Relaxed structures: I4/mcm Nb5Si3(110) on R-3m MoB2(10-11)

3 cells of Nb5Si3(110) on 5 of MoB2(10-11), with [1-1-3] along [3-52-1]; the film is strained by −0.7% and −1.0% in the plane and +0.7% along its normal. The learned potential PET-MAD placed the film on the substrate, for up to three pairs of terminations. DFT then relaxed up to 6 Å on each side of the interface, with the rest of the substrate held and the rest of the film rigid, and the same atoms of each slab alone.

The interface (100 B, 50 Mo, 60 Nb and 36 Si atoms), relaxed in r2SCAN+rVV10:
246
Lattice="-7.5237 -7.0224 0 7.5237 -7.0224 0 0 0 40.32" pbc="T T F"
B -4.511 -8.392 7.008
B -1.501 -8.392 7.008
B 1.508 -8.392 7.008
B 4.518 -8.392 7.008
B 0.004 -1.37 7.008
B -6.016 -8.347 7.545
B -3.006 -8.347 7.545
B 0.003 -8.347 7.545
B 3.013 -8.347 7.545
B 6.022 -8.347 7.545
B -0.002 -11.488 8.445
B -4.516 -4.466 8.445
B -1.507 -4.466 8.445
B 1.503 -4.466 8.445
B 4.512 -4.466 8.445
Mo 0.001 -13.778 8.493
Mo -4.513 -6.756 8.493
Mo -1.504 -6.756 8.493
Mo 1.506 -6.756 8.493
Mo 4.515 -6.756 8.493
Mo -4.512 -9.832 8.764
Mo -1.502 -9.832 8.764
Mo 1.507 -9.832 8.764
Mo -3.007 -2.809 8.764
Mo 0.003 -2.809 8.764
B -1.507 -12.101 8.954
B 1.503 -12.101 8.954
B -3.012 -5.078 8.954
B -0.002 -5.078 8.954
B 3.007 -5.078 8.954
B -6.019 -8.181 9.41
B -3.009 -8.181 9.41
B 0 -8.18 9.41
B 3.01 -8.18 9.41
B 6.019 -8.18 9.41
B -4.514 -8.125 10.285
B -1.504 -8.125 10.285
B 1.505 -8.125 10.285
B 4.514 -8.125 10.285
B 0 -1.102 10.285
B -1.506 -11.253 10.693
B 1.504 -11.253 10.693
B -3.01 -4.23 10.693
B -0.001 -4.23 10.693
B 3.009 -4.23 10.693
Mo -6.019 -6.426 10.982
Mo -3.01 -6.426 10.982
Mo 0 -6.426 10.982
Mo 3.009 -6.426 10.982
Mo 6.018 -6.426 10.982
Mo -3.008 -9.559 11.326
Mo 0.002 -9.559 11.326
Mo 3.011 -9.559 11.326
Mo -1.503 -2.537 11.326
Mo 1.506 -2.537 11.326
B -0.001 -11.769 11.614
B -4.515 -4.746 11.614
B -1.506 -4.746 11.614
B 1.504 -4.746 11.614
B 4.513 -4.746 11.614
B -4.515 -7.864 12.012
B -1.505 -7.864 12.012
B 1.504 -7.864 12.012
B 4.514 -7.864 12.012
B 0 -0.842 12.012
B -6.019 -7.8 12.875
B -3.009 -7.8 12.875
B 0 -7.8 12.875
B 3.01 -7.8 12.875
B 6.019 -7.8 12.875
B -3.009 -10.923 13.264
B 0 -10.923 13.264
B 3.01 -10.923 13.264
B -1.505 -3.9 13.264
B 1.505 -3.9 13.264
Mo 0 -13.119 13.538
Mo -4.514 -6.096 13.538
Mo -1.505 -6.096 13.538
Mo 1.505 -6.096 13.538
Mo 4.514 -6.096 13.538
Mo -4.514 -9.238 13.93
Mo -1.505 -9.238 13.93
Mo 1.505 -9.238 13.93
Mo 4.514 -9.238 13.93
Mo 0 -2.216 13.93
B -1.505 -11.434 14.204
B 1.505 -11.434 14.204
B -3.009 -4.412 14.204
B 0 -4.412 14.204
B 3.01 -4.412 14.204
B -6.015 -7.535 14.593
B -3.009 -7.547 14.605
B -0.004 -7.535 14.593
B 3.015 -7.532 14.614
B 6.013 -7.532 14.614
B -4.504 -7.487 15.478
B -1.515 -7.487 15.478
B 1.503 -7.47 15.479
B 4.514 -7.476 15.511
B 0.002 -0.448 15.479
B -1.531 -10.606 15.841
B 1.513 -10.594 15.817
B -3.009 -3.556 15.83
B -0.008 -3.571 15.817
B 3.036 -3.584 15.841
Mo -5.992 -5.788 16.078
Mo -3.009 -5.771 16.122
Mo -0.027 -5.788 16.078
Mo 3.019 -5.79 16.157
Mo 6.009 -5.79 16.157
Mo -3.009 -8.919 16.542
Mo -0.021 -8.895 16.498
Mo 3.016 -8.876 16.541
Mo -1.511 -1.853 16.541
Mo 1.526 -1.872 16.498
B -0.015 -11.104 16.688
B 3.026 -11.085 16.748
B -1.521 -4.063 16.748
B 1.519 -4.081 16.688
B -3.009 -11.125 16.837
B -4.491 -7.274 17.238
B -1.528 -7.274 17.238
B 1.48 -7.24 17.227
B 0.025 -0.217 17.227
B 4.514 -7.264 17.312
B -5.967 -7.156 18.149
B -0.052 -7.156 18.149
B -3.009 -7.131 18.201
B 2.971 -7.126 18.244
B 6.057 -7.126 18.244
B -0.073 -10.227 18.354
B 1.578 -3.204 18.354
Mo 0.172 -12.431 18.497
B -3.009 -10.308 18.489
B 3.113 -10.207 18.454
Mo -4.551 -5.451 18.533
Mo -1.468 -5.451 18.533
Mo 1.333 -5.409 18.497
B -1.608 -3.184 18.454
B 1.517 -10.752 18.704
Mo 4.514 -5.514 18.701
B -0.012 -3.729 18.703
Mo 1.416 -8.6 19.079
Mo 0.089 -1.577 19.079
Mo -4.484 -8.615 19.181
Mo -1.535 -8.615 19.181
B -1.353 -10.892 19.34
Mo 4.514 -8.56 19.272
B 2.858 -3.869 19.34
B -3.009 -3.817 19.503
Nb -0.865 -13.047 20.696
Nb -3.01 -5.961 20.691
Nb 2.369 -6.025 20.697
Nb 2.13 -11.065 20.817
Nb -0.626 -4.043 20.817
Nb -3.01 -10.846 20.873
Nb -5.671 -7.031 21.379
Nb -0.349 -7.031 21.38
Si 2.116 -8.531 21.505
Si -3.01 -8.407 21.467
Si -0.612 -1.509 21.504
Nb -0.412 -9.874 21.687
Nb 1.916 -2.851 21.687
Nb 4.514 -6.996 21.931
Nb -3.01 -2.985 21.953
Si 0.708 -12.038 22.732
Si 0.796 -5.015 22.732
Si -4.281 -5.093 22.828
Si -1.738 -5.093 22.828
Si -1.745 -11.924 22.869
Si 3.249 -4.901 22.869
Nb 2.029 -9.971 23.794
Nb -3.01 -9.863 23.792
Nb -3.01 -7.104 23.777
Nb 2.032 -7.068 23.759
Nb 6.995 -7.068 23.759
Nb -0.524 -2.949 23.794
Si -5.522 -8.45 23.907
Si -0.498 -8.449 23.907
Si 4.514 -8.499 24.046
Nb -0.47 -10.974 24.883
Nb -5.553 -5.971 24.887
Nb -0.467 -5.971 24.887
Nb 4.513 -5.976 24.926
Nb -3.009 -4 24.9
Nb 1.975 -3.952 24.883
Si -0.504 -13.204 26.339
Si -3.008 -10.805 26.34
Si 2.008 -10.805 26.34
Nb -4.267 -8.494 26.34
Nb -1.752 -8.493 26.34
Nb 0.748 -8.494 26.34
Nb 3.264 -8.493 26.34
Nb 5.764 -8.494 26.34
Si -3.012 -6.182 26.339
Si 2.004 -6.182 26.339
Si -0.5 -3.783 26.34
Nb 0.756 -1.471 26.34
Nb -0.501 -11.013 27.804
Nb -5.518 -5.974 27.803
Nb -0.502 -5.974 27.803
Nb 4.513 -5.974 27.803
Nb -3.009 -3.991 27.804
Nb 2.007 -3.991 27.804
Si -5.518 -8.494 28.688
Si -0.502 -8.494 28.688
Si 4.514 -8.494 28.688
Nb -3.008 -9.945 28.87
Nb 2.007 -9.945 28.87
Nb -3.011 -7.041 28.869
Nb 2.004 -7.041 28.869
Nb 7.02 -7.041 28.869
Nb -0.5 -2.923 28.87
Si -1.757 -12.006 29.935
Si 0.751 -12.006 29.936
Si -4.265 -4.983 29.935
Si -1.757 -4.984 29.936
Si 0.75 -4.983 29.935
Si 3.259 -4.984 29.936
Nb -0.503 -9.897 30.866
Nb -5.521 -7.091 30.866
Nb -0.505 -7.091 30.866
Nb 4.511 -7.091 30.866
Nb -3.011 -2.874 30.866
Nb 2.005 -2.874 30.866
Si -3.013 -8.491 31.059
Si 2.003 -8.491 31.059
Si -0.505 -1.468 31.059
Nb -0.503 -13.015 32.085
Nb -3.01 -10.989 32.081
Nb 2.006 -10.989 32.081
Nb -3.011 -5.993 32.085
Nb 2.005 -5.993 32.085
Nb -0.502 -3.967 32.081
Nb -4.242 -8.493 33.335
Nb -1.777 -8.495 33.332
Nb 0.773 -8.493 33.335
Nb 3.239 -8.495 33.332
Nb 5.789 -8.493 33.335
Nb 0.731 -1.472 33.332
Si -0.503 -10.767 33.376
Si -5.521 -6.218 33.376
Si -0.505 -6.218 33.376
Si 4.511 -6.218 33.376
Si -3.011 -3.745 33.376
Si 2.005 -3.745 33.376

The strained slab of I4/mcm Nb5Si3(110) alone (60 Nb and 36 Si atoms), relaxed in r2SCAN+rVV10:
96
Lattice="-7.5237 -7.0224 0 7.5237 -7.0224 0 0 0 25.6" pbc="T T F"
Nb -0.503 -12.88 6.508
Nb -3.011 -11.198 6.508
Nb 2.005 -11.198 6.508
Nb -3.011 -5.857 6.508
Nb 2.005 -5.857 6.508
Nb -0.503 -4.176 6.508
Si -3.011 -8.528 7.035
Si 2.005 -8.528 7.035
Si -0.503 -1.505 7.035
Nb -0.502 -9.997 7.523
Nb -5.519 -7.059 7.523
Nb -0.503 -7.059 7.523
Nb 4.513 -7.059 7.523
Nb -3.01 -2.974 7.523
Nb 2.006 -2.974 7.523
Si -1.757 -12.039 8.557
Si 0.751 -12.039 8.557
Si -4.265 -5.016 8.557
Si -1.757 -5.017 8.557
Si 0.751 -5.016 8.557
Si 3.259 -5.017 8.557
Nb -3.011 -9.941 9.443
Nb 2.005 -9.941 9.443
Nb -3.012 -7.115 9.443
Nb 2.004 -7.114 9.443
Nb 7.02 -7.114 9.443
Nb -0.503 -2.918 9.443
Si -5.519 -8.528 9.71
Si -0.503 -8.528 9.71
Si 4.512 -8.528 9.71
Nb -0.503 -11.043 10.612
Nb -5.519 -6.013 10.612
Nb -0.503 -6.013 10.612
Nb 4.512 -6.013 10.612
Nb -3.01 -4.02 10.612
Nb 2.005 -4.02 10.612
Si -0.505 -13.238 12.053
Si -3.009 -10.839 12.054
Si 2.007 -10.839 12.054
Nb -4.269 -8.528 12.054
Nb -1.754 -8.527 12.054
Nb 0.747 -8.528 12.054
Nb 3.262 -8.527 12.054
Nb 5.763 -8.528 12.054
Si -3.013 -6.216 12.053
Si 2.002 -6.216 12.053
Si -0.501 -3.817 12.054
Nb 0.754 -1.505 12.054
Nb -0.503 -11.047 13.518
Nb -5.52 -6.008 13.517
Nb -0.504 -6.008 13.517
Nb 4.512 -6.008 13.517
Nb -3.011 -4.025 13.518
Nb 2.005 -4.025 13.518
Si -5.519 -8.527 14.402
Si -0.504 -8.527 14.402
Si 4.512 -8.527 14.402
Nb -3.01 -9.979 14.584
Nb 2.006 -9.979 14.584
Nb -3.013 -7.074 14.583
Nb 2.003 -7.074 14.583
Nb 7.019 -7.074 14.583
Nb -0.502 -2.957 14.584
Si -1.759 -12.04 15.649
Si 0.75 -12.04 15.65
Si -4.267 -5.017 15.649
Si -1.758 -5.018 15.65
Si 0.749 -5.017 15.649
Si 3.258 -5.018 15.65
Nb -0.504 -9.93 16.58
Nb -5.522 -7.125 16.58
Nb -0.507 -7.125 16.58
Nb 4.509 -7.125 16.58
Nb -3.012 -2.908 16.58
Nb 2.004 -2.908 16.58
Si -3.015 -8.525 16.773
Si 2.001 -8.525 16.773
Si -0.507 -1.502 16.773
Nb -0.504 -13.049 17.799
Nb -3.011 -11.023 17.795
Nb 2.005 -11.023 17.795
Nb -3.012 -6.027 17.799
Nb 2.004 -6.027 17.799
Nb -0.503 -4.001 17.795
Nb -4.244 -8.527 19.049
Nb -1.779 -8.529 19.046
Nb 0.772 -8.527 19.049
Nb 3.237 -8.529 19.046
Nb 5.788 -8.527 19.049
Nb 0.729 -1.506 19.046
Si -0.504 -10.801 19.09
Si -5.522 -6.252 19.09
Si -0.506 -6.252 19.09
Si 4.51 -6.252 19.09
Si -3.012 -3.779 19.09
Si 2.004 -3.779 19.09

The interface (100 B, 50 Mo, 60 Nb and 36 Si atoms), relaxed in r2SCAN+rVV10:
246
Lattice="-7.5237 -7.0224 0 7.5237 -7.0224 0 0 0 40.32" pbc="T T F"
B -6.017 -8.346 7.265
B -3.008 -8.346 7.265
B 0.001 -8.346 7.265
B 3.011 -8.346 7.265
B 6.02 -8.346 7.265
B -0.001 -11.523 7.914
B -4.515 -4.5 7.914
B -1.506 -4.5 7.914
B 1.504 -4.5 7.914
B 4.513 -4.5 7.914
Mo -0.001 -13.859 7.985
Mo -4.515 -6.836 7.985
Mo -1.505 -6.836 7.985
Mo 1.504 -6.836 7.985
Mo 4.513 -6.836 7.985
Mo -4.512 -9.826 8.235
Mo -1.503 -9.826 8.235
Mo 1.507 -9.826 8.235
Mo 4.516 -9.826 8.235
Mo 0.002 -2.804 8.235
B -1.506 -12.125 8.4
B 1.504 -12.125 8.4
B -3.011 -5.103 8.4
B -0.001 -5.103 8.4
B 3.008 -5.103 8.4
B -6.019 -8.208 8.964
B -3.009 -8.208 8.964
B 0 -8.208 8.964
B 3.01 -8.208 8.964
B 6.019 -8.208 8.964
B -4.514 -8.143 9.809
B -1.504 -8.143 9.809
B 1.505 -8.143 9.809
B 4.514 -8.143 9.809
B 0 -1.121 9.809
B -1.506 -11.251 10.154
B 1.504 -11.251 10.154
B -3.011 -4.229 10.154
B -0.001 -4.229 10.154
B 3.008 -4.229 10.154
Mo -6.019 -6.428 10.467
Mo -3.01 -6.428 10.467
Mo 0 -6.428 10.467
Mo 3.009 -6.428 10.467
Mo 6.019 -6.428 10.467
Mo -3.008 -9.567 10.837
Mo 0.001 -9.567 10.837
Mo 3.011 -9.567 10.837
Mo -1.503 -2.545 10.837
Mo 1.506 -2.545 10.837
B -0.001 -11.769 11.098
B -4.515 -4.747 11.098
B -1.506 -4.747 11.098
B 1.504 -4.747 11.098
B 4.513 -4.747 11.098
B -4.514 -7.864 11.516
B -1.505 -7.864 11.516
B 1.504 -7.864 11.516
B 4.514 -7.864 11.516
B 0 -0.842 11.516
B -6.019 -7.8 12.374
B -3.009 -7.8 12.374
B 0 -7.8 12.374
B 3.01 -7.8 12.374
B 6.019 -7.8 12.374
B -3.009 -10.923 12.763
B 0 -10.923 12.763
B 3.01 -10.923 12.763
B -1.505 -3.9 12.763
B 1.505 -3.9 12.763
Mo 0 -13.119 13.037
Mo -4.514 -6.096 13.037
Mo -1.505 -6.096 13.037
Mo 1.505 -6.096 13.037
Mo 4.514 -6.096 13.037
Mo -4.514 -9.238 13.428
Mo -1.505 -9.238 13.428
Mo 1.505 -9.238 13.428
Mo 4.514 -9.238 13.428
Mo 0 -2.216 13.428
B -1.505 -11.434 13.702
B 1.505 -11.434 13.702
B -3.009 -4.412 13.702
B 0 -4.412 13.702
B 3.01 -4.412 13.702
B -6.019 -7.535 14.091
B -3.009 -7.535 14.091
B 0 -7.535 14.091
B 3.01 -7.535 14.091
B 6.019 -7.535 14.091
B -4.514 -7.47 14.933
B -1.498 -7.476 14.961
B 1.501 -7.477 14.979
B 4.518 -7.478 14.979
B -0.006 -0.454 14.961
B 1.49 -10.594 15.348
B -2.994 -3.572 15.348
B 3.01 -3.582 15.316
B -1.474 -10.608 15.353
B -0.031 -3.585 15.353
Mo -6.038 -5.779 15.605
Mo -2.99 -5.78 15.606
Mo -0.013 -5.783 15.645
Mo 3.01 -5.781 15.623
Mo 6.033 -5.783 15.645
Mo -2.988 -8.9 16.002
Mo 3.01 -8.883 16.009
Mo 1.483 -1.878 16.001
Mo 0.002 -8.914 16.051
Mo -1.506 -1.892 16.051
B -2.995 -11.104 16.219
B 3.01 -11.078 16.21
B 1.491 -4.082 16.218
B 0.011 -11.116 16.354
B -1.515 -4.095 16.355
B -4.514 -7.255 16.623
B 1.514 -7.252 16.729
B 4.506 -7.252 16.729
B -1.502 -7.235 16.689
B -0.002 -0.213 16.688
B -3.015 -7.151 17.54
B -6.013 -7.149 17.538
B -0.008 -7.183 17.603
B 6.028 -7.184 17.602
B 3.01 -7.108 17.67
B 3.011 -10.237 17.844
B -2.932 -10.243 17.887
B 1.428 -3.221 17.886
B 0.011 -10.276 18.036
Mo -4.514 -5.467 17.97
B -1.515 -3.254 18.037
Mo 1.501 -5.424 18.075
Mo 4.52 -5.424 18.075
Mo 0.008 -12.54 18.238
Mo -1.513 -5.519 18.24
B 3.01 -3.762 18.253
Mo -4.516 -8.628 18.465
Mo -1.527 -8.583 18.608
Mo 0.024 -1.561 18.608
B 1.695 -10.816 18.811
Mo 1.56 -8.502 18.77
Mo 4.462 -8.502 18.772
B -3.199 -3.794 18.815
B -1.594 -10.811 18.946
B 0.092 -3.789 18.945
B -5.95 -6.912 19.242
B -3.078 -6.924 19.247
B -0.174 -7.053 19.335
B 6.196 -7.052 19.333
B 3.011 -6.416 19.434
Nb 0.249 -10.653 20.461
Nb -4.507 -5.517 20.507
Nb 3.018 -3.919 20.486
Nb -1.745 -3.63 20.461
Nb 0.665 -5.535 20.606
Nb 5.366 -5.534 20.608
Si -4.5 -8.258 21.099
Si 0.449 -8.17 21.142
Si 5.582 -8.17 21.141
Nb 3.016 -9.719 21.243
Nb -7.091 -6.739 21.186
Nb -1.925 -6.739 21.188
Nb -2.063 -9.648 21.583
Nb 0.574 -2.625 21.578
Nb 3.014 -6.948 21.65
Si 1.688 -11.705 22.506
Si -3.18 -4.682 22.507
Si -0.761 -11.729 22.602
Si -0.729 -4.705 22.601
Si 1.809 -4.709 22.676
Si 4.223 -4.71 22.678
Nb -4.508 -6.809 23.428
Nb -4.508 -9.614 23.546
Nb 0.509 -9.619 23.517
Nb 0.501 -6.801 23.534
Nb 5.531 -6.802 23.535
Nb -1.999 -2.596 23.516
Si -1.995 -8.169 23.716
Si 0.505 -1.147 23.714
Si 3.017 -8.331 23.763
Nb 0.523 -12.711 24.629
Nb 3.017 -10.782 24.625
Nb -2.014 -5.689 24.629
Nb -1.982 -10.701 24.678
Nb 3.016 -5.74 24.707
Nb 0.492 -3.679 24.676
Si 0.511 -10.53 26.093
Nb -5.764 -8.219 26.092
Nb -3.249 -8.218 26.092
Nb -0.749 -8.219 26.092
Nb 1.767 -8.218 26.092
Nb 4.267 -8.219 26.092
Si -4.509 -5.907 26.092
Si 0.507 -5.907 26.092
Si 5.523 -5.907 26.092
Si -1.997 -3.508 26.093
Si 3.019 -3.508 26.093
Nb -0.741 -1.196 26.092
Nb 0.508 -12.722 27.556
Nb -1.998 -10.738 27.557
Nb 3.017 -10.738 27.557
Nb -1.999 -5.699 27.556
Nb 3.016 -5.699 27.556
Nb 0.51 -3.716 27.557
Si -1.999 -8.218 28.441
Si 3.017 -8.218 28.441
Si 0.509 -1.196 28.441
Nb -4.505 -9.67 28.623
Nb 0.51 -9.67 28.623
Nb -4.508 -6.765 28.621
Nb 0.507 -6.765 28.621
Nb 5.523 -6.765 28.621
Nb -1.997 -2.648 28.623
Si -0.746 -11.731 29.689
Si 1.761 -11.731 29.688
Si -3.254 -4.708 29.689
Si -0.747 -4.708 29.688
Si 1.762 -4.708 29.689
Si 4.269 -4.708 29.688
Nb -2 -9.621 30.619
Nb 3.016 -9.621 30.619
Nb -7.018 -6.816 30.619
Nb -2.002 -6.816 30.619
Nb 3.014 -6.816 30.619
Nb 0.508 -2.599 30.619
Si -4.51 -8.216 30.812
Si 0.506 -8.216 30.812
Si 5.521 -8.216 30.812
Nb 0.509 -10.714 31.834
Nb -4.508 -5.718 31.838
Nb 0.508 -5.718 31.838
Nb 5.524 -5.718 31.838
Nb -1.999 -3.692 31.834
Nb 3.017 -3.692 31.834
Si 0.506 -12.966 33.128
Si -2 -10.492 33.129
Si 3.016 -10.492 33.129
Nb -5.739 -8.218 33.088
Nb -3.274 -8.219 33.084
Nb -0.724 -8.218 33.088
Nb 1.742 -8.219 33.084
Nb 4.292 -8.218 33.088
Si -2.002 -5.943 33.128
Si 3.014 -5.943 33.128
Si 0.508 -3.47 33.129
Nb -0.766 -1.197 33.084

The interface (100 B, 50 Mo, 60 Nb and 36 Si atoms), relaxed in r2SCAN+rVV10:
246
Lattice="-7.5237 -7.0224 0 7.5237 -7.0224 0 0 0 40.32" pbc="T T F"
B -1.506 -11.83 7.446
B 1.504 -11.83 7.446
B -3.011 -4.807 7.446
B -0.001 -4.807 7.446
B 3.008 -4.807 7.446
Mo -6.019 -7.036 7.56
Mo -3.01 -7.036 7.56
Mo 0 -7.036 7.56
Mo 3.009 -7.036 7.56
Mo 6.019 -7.036 7.56
B -0.002 -12.438 7.891
Mo -3.008 -10.237 7.866
Mo 0.001 -10.237 7.866
Mo 3.01 -10.237 7.866
B -4.516 -5.416 7.891
B -1.506 -5.416 7.891
B 1.503 -5.416 7.891
B 4.513 -5.416 7.891
Mo -1.504 -3.215 7.866
Mo 1.506 -3.215 7.866
B -4.513 -8.565 8.239
B -1.503 -8.565 8.239
B 1.506 -8.565 8.239
B 4.516 -8.565 8.239
B 0.001 -1.542 8.239
B -3.009 -8.462 9.246
B 0.001 -8.462 9.246
B 3.01 -8.462 9.246
B -1.504 -1.44 9.246
B 1.505 -1.44 9.246
B -0.001 -11.552 9.729
B -4.515 -4.529 9.729
B -1.506 -4.529 9.729
B 1.504 -4.529 9.729
B 4.513 -4.529 9.729
Mo 0 -13.779 9.966
Mo -4.514 -6.757 9.966
Mo -1.505 -6.757 9.966
Mo 1.505 -6.757 9.966
Mo 4.514 -6.757 9.966
Mo -1.504 -9.896 10.344
Mo 1.505 -9.896 10.344
Mo -3.009 -2.873 10.344
Mo 0.001 -2.873 10.344
Mo 3.01 -2.873 10.344
B -1.505 -12.097 10.629
B 1.504 -12.097 10.629
B -3.01 -5.075 10.629
B -0.001 -5.075 10.629
B 3.009 -5.075 10.629
B -6.019 -8.192 10.986
B -3.01 -8.192 10.986
B 0 -8.192 10.986
B 3.009 -8.192 10.986
B 6.019 -8.192 10.986
B -4.515 -8.127 11.866
B -1.505 -8.127 11.866
B 1.504 -8.127 11.866
B 4.514 -8.127 11.866
B 0 -1.105 11.866
B -1.505 -11.245 12.268
B 1.505 -11.245 12.268
B -3.009 -4.223 12.268
B 0 -4.223 12.268
B 3.01 -4.223 12.268
Mo -6.019 -6.419 12.542
Mo -3.009 -6.419 12.542
Mo 0 -6.419 12.542
Mo 3.01 -6.419 12.542
Mo 6.019 -6.419 12.542
Mo -3.009 -9.561 12.933
Mo 0 -9.561 12.933
Mo 3.01 -9.561 12.933
Mo -1.505 -2.538 12.933
Mo 1.505 -2.538 12.933
B 0 -11.757 13.207
B -4.514 -4.734 13.207
B -1.505 -4.734 13.207
B 1.505 -4.734 13.207
B 4.514 -4.734 13.207
B -4.514 -7.857 13.596
B -1.505 -7.857 13.596
B 1.505 -7.857 13.596
B 4.514 -7.857 13.596
B 0 -0.835 13.596
B 3.015 -7.786 14.45
B 6.014 -7.786 14.45
B -6.02 -7.797 14.455
B -3.009 -7.801 14.474
B 0.002 -7.797 14.455
B -0.003 -10.915 14.849
B 1.508 -3.892 14.85
B -3.01 -10.905 14.874
B 3.028 -10.932 14.854
B -1.522 -3.909 14.854
Mo -0.007 -13.105 15.114
Mo -4.506 -6.106 15.141
Mo -1.513 -6.106 15.141
Mo 1.513 -6.083 15.114
Mo 4.514 -6.079 15.159
Mo -4.515 -9.225 15.532
Mo -1.504 -9.225 15.532
Mo 1.527 -9.223 15.498
Mo 4.514 -9.248 15.504
Mo -0.022 -2.201 15.498
B 1.517 -11.44 15.742
B -0.011 -4.417 15.742
B -1.496 -11.415 15.81
B -3.009 -4.429 15.809
B 3.001 -4.393 15.81
B -6.035 -7.544 16.161
B -3.009 -7.538 16.222
B 0.016 -7.545 16.161
B 3.017 -7.509 16.162
B 6.013 -7.509 16.162
B 1.537 -7.429 17.044
B 4.515 -7.427 17.019
B -0.031 -0.406 17.044
B -4.529 -7.463 17.073
B -1.491 -7.463 17.075
B 1.55 -10.605 17.379
B -0.044 -3.583 17.378
B -1.498 -10.572 17.504
B -3.009 -3.597 17.48
B 3.002 -3.551 17.505
Mo -6.04 -5.813 17.632
Mo 0.022 -5.814 17.633
Mo 2.989 -5.752 17.774
Mo 6.041 -5.751 17.775
Mo -3.009 -5.816 17.882
Mo 0.081 -8.907 17.991
Mo 3.038 -8.903 17.985
Mo -1.531 -1.881 17.984
Mo 1.424 -1.885 17.99
Mo -3.01 -8.88 18.121
B 0.109 -11.135 18.192
B 1.395 -4.114 18.197
B 2.989 -11.113 18.303
B -1.484 -4.091 18.301
B -3.009 -11.095 18.448
B 4.515 -7.245 18.738
B -4.585 -7.258 18.852
B -1.435 -7.257 18.856
B 1.599 -7.336 18.868
B -0.092 -0.315 18.868
B -6.152 -7.301 19.609
B 0.135 -7.299 19.607
B -3.013 -7.458 19.684
B 3.102 -7.303 19.654
B 5.928 -7.305 19.655
Nb -0.823 -10.448 20.145
Nb -3.006 -3.433 20.076
Nb 2.338 -3.426 20.143
Nb -5.375 -5.192 20.269
Nb -0.629 -5.186 20.268
Nb 4.518 -5.501 20.364
Nb 1.827 -9.114 20.756
Nb -0.314 -2.09 20.756
Si 4.514 -7.94 21.182
Nb -0.3 -13.406 21.343
Si -5.225 -7.766 21.309
Si -0.782 -7.765 21.31
Nb 1.811 -6.384 21.345
Nb -3.003 -9.224 21.351
Nb -3.002 -6.176 21.549
Si 0.742 -11.191 22.248
Si 0.775 -4.166 22.249
Si -4.313 -4.073 22.329
Si -1.694 -4.071 22.329
Si -1.744 -11.363 22.376
Si 3.26 -4.34 22.376
Nb -0.507 -9.226 23.375
Nb 4.52 -9.176 23.402
Nb 4.519 -6.387 23.368
Nb -5.492 -6.234 23.369
Nb -0.516 -6.233 23.369
Nb 2.025 -2.203 23.375
Si 2.009 -7.829 23.488
Si -0.492 -0.806 23.487
Si -3.003 -7.8 23.576
Nb -0.471 -12.3 24.444
Nb 1.987 -5.277 24.444
Nb -3.004 -5.237 24.447
Nb -3.003 -10.308 24.462
Nb 1.978 -10.291 24.466
Nb -0.462 -3.268 24.467
Si -0.494 -10.077 25.907
Nb -4.254 -7.765 25.906
Nb -1.753 -7.766 25.906
Nb 0.762 -7.765 25.906
Nb 3.262 -7.766 25.906
Nb 5.777 -7.765 25.906
Si -5.514 -5.453 25.906
Si -0.498 -5.453 25.906
Si 4.518 -5.453 25.906
Si -3.001 -3.054 25.907
Si 2.014 -3.054 25.907
Nb 0.754 -0.743 25.906
Nb -0.496 -12.268 27.37
Nb -3.003 -10.285 27.371
Nb 2.013 -10.285 27.371
Nb -3.004 -5.246 27.37
Nb 2.012 -5.246 27.37
Nb -0.495 -3.262 27.371
Si -3.004 -7.765 28.255
Si 2.012 -7.765 28.255
Si -0.496 -0.743 28.255
Nb -0.494 -9.217 28.437
Nb 4.521 -9.217 28.437
Nb -5.513 -6.312 28.435
Nb -0.497 -6.312 28.435
Nb 4.518 -6.312 28.435
Nb 2.014 -2.194 28.437
Si -1.751 -11.278 29.503
Si 0.757 -11.277 29.502
Si -4.258 -4.255 29.503
Si -1.751 -4.255 29.502
Si 0.757 -4.255 29.503
Si 3.264 -4.255 29.502
Nb -0.499 -13.385 30.433
Nb -3.005 -9.168 30.433
Nb 2.011 -9.168 30.433
Nb -3.007 -6.362 30.433
Nb 2.009 -6.362 30.433
Nb -0.497 -2.146 30.433
Si -5.515 -7.762 30.626
Si -0.499 -7.762 30.626
Si 4.516 -7.762 30.626
Nb -0.496 -10.261 31.648
Nb -3.004 -3.238 31.648
Nb 2.012 -3.238 31.648
Nb -5.513 -5.264 31.652
Nb -0.497 -5.264 31.652
Nb 4.519 -5.264 31.652
Si -0.499 -12.512 32.942
Si -3.005 -10.039 32.943
Si 2.011 -10.039 32.943
Nb -4.279 -7.766 32.898
Nb -1.728 -7.765 32.902
Nb 0.737 -7.766 32.898
Nb 3.287 -7.765 32.902
Nb 5.752 -7.766 32.898
Si -3.007 -5.49 32.942
Si 2.009 -5.49 32.942
Si -0.497 -3.016 32.943
Nb 0.779 -0.742 32.902
